Relaxed structures from a DFT study of gaseous Y(SMe)3; name: tris(methanethiolato)yttrium

They can include metastable forms and fragments. An ion may have rearranged or come apart. Learned potentials proposed many of the starting structures.

The neutral form of Y(SMe)3 (3 C, 9 H, 3 S and 1 Y atoms, singlet), relaxed in ωB97X-D3(BJ):
16
pbc="F F F"
Y -0.003 -0.004 0.002
C -1.386 0.894 2.623
S 0.369 0.439 2.453
H -1.955 0.831 1.675
H -1.88 0.224 3.339
H -1.472 1.928 2.981
C -1.629 -0.174 -2.631
S -2.284 0.338 -1.01
H -0.552 -0.429 -2.614
H -2.165 -1.064 -2.989
H -1.757 0.637 -3.359
C 3.016 -0.72 0.008
S 1.913 -0.774 -1.44
H 3.433 -1.717 0.2
H 2.512 -0.393 0.938
H 3.84 -0.017 -0.176

The cation of Y(SMe)3 (3 C, 9 H, 3 S and 1 Y atoms, charge +1, doublet), relaxed in ωB97X-D3(BJ):
16
pbc="F F F"
Y 0.314 0.527 -0.343
C -1.193 0.773 2.127
S -1.369 -0.709 1.108
H -0.385 1.481 1.812
H -2.128 1.35 2.141
H -0.934 0.473 3.152
C -1.677 -0.444 -2.176
S -2.11 0.934 -1.088
H -0.635 -0.836 -2.073
H -2.344 -1.294 -1.984
H -1.786 -0.118 -3.22
C 2.903 -0.403 0.2
S 2.098 -0.804 -1.377
H 3.135 -1.318 0.761
H 2.288 0.215 0.918
H 3.824 0.174 0.04

The anion of Y(SMe)3 (3 C, 9 H, 3 S and 1 Y atoms, charge -1, doublet), relaxed in ωB97X-D3(BJ):
16
pbc="F F F"
Y 0.088 0.283 -0.069
C -1.299 0.982 2.596
S 0.26 0.045 2.493
H -1.643 1.385 1.622
H -2.111 0.346 2.978
H -1.179 1.848 3.263
C -1.637 -0.107 -2.586
S -2.337 0.02 -0.909
H -0.546 0.089 -2.63
H -1.793 -1.115 -2.998
H -2.109 0.63 -3.252
C 2.941 -0.853 -0.015
S 1.725 -1.283 -1.302
H 3.174 -1.729 0.609
H 2.6 -0.054 0.674
H 3.869 -0.485 -0.476

The neutral form of Y(SMe)2 (2 C, 6 H, 2 S and 1 Y atoms, doublet), relaxed in ωB97X-D3(BJ):
11
pbc="F F F"
Y 0.367 0.286 1.083
C -2.568 0.205 0.78
S -1.441 -0.199 -0.589
H -2.058 0.473 1.73
H -3.203 -0.648 1.013
H -3.189 1.062 0.522
C 2.385 -0.264 -1.026
S 2.833 0.146 0.696
H 2.804 0.48 -1.702
H 2.77 -1.25 -1.282
H 1.3 -0.291 -1.226

The cation of Y(SMe)2 (2 C, 6 H, 2 S and 1 Y atoms, charge +1, singlet), relaxed in ωB97X-D3(BJ):
11
pbc="F F F"
Y -0.465 0.56 -0.804
C -2.118 -0.279 1.204
S -1.976 1.502 0.841
H -1.575 -0.969 0.506
H -3.162 -0.58 1.146
H -1.707 -0.507 2.185
C 2.266 0.111 -1.089
S 1.273 -0.906 0.048
H 3.067 0.606 -0.543
H 2.68 -0.49 -1.897
H 1.718 0.95 -1.596

The anion of Y(SMe)2 (2 C, 6 H, 2 S and 1 Y atoms, charge -1, singlet), relaxed in ωB97X-D3(BJ):
11
pbc="F F F"
Y -0.131 -0.285 2.537
C -1.36 -1.173 -0.569
S -2.162 -0.593 0.967
H -0.279 -1.293 -0.454
H -1.541 -0.457 -1.373
H -1.778 -2.14 -0.857
C 1.398 1.254 -0.157
S 2.046 0.355 1.297
H 1.818 2.26 -0.182
H 1.682 0.729 -1.071
H 0.308 1.343 -0.138
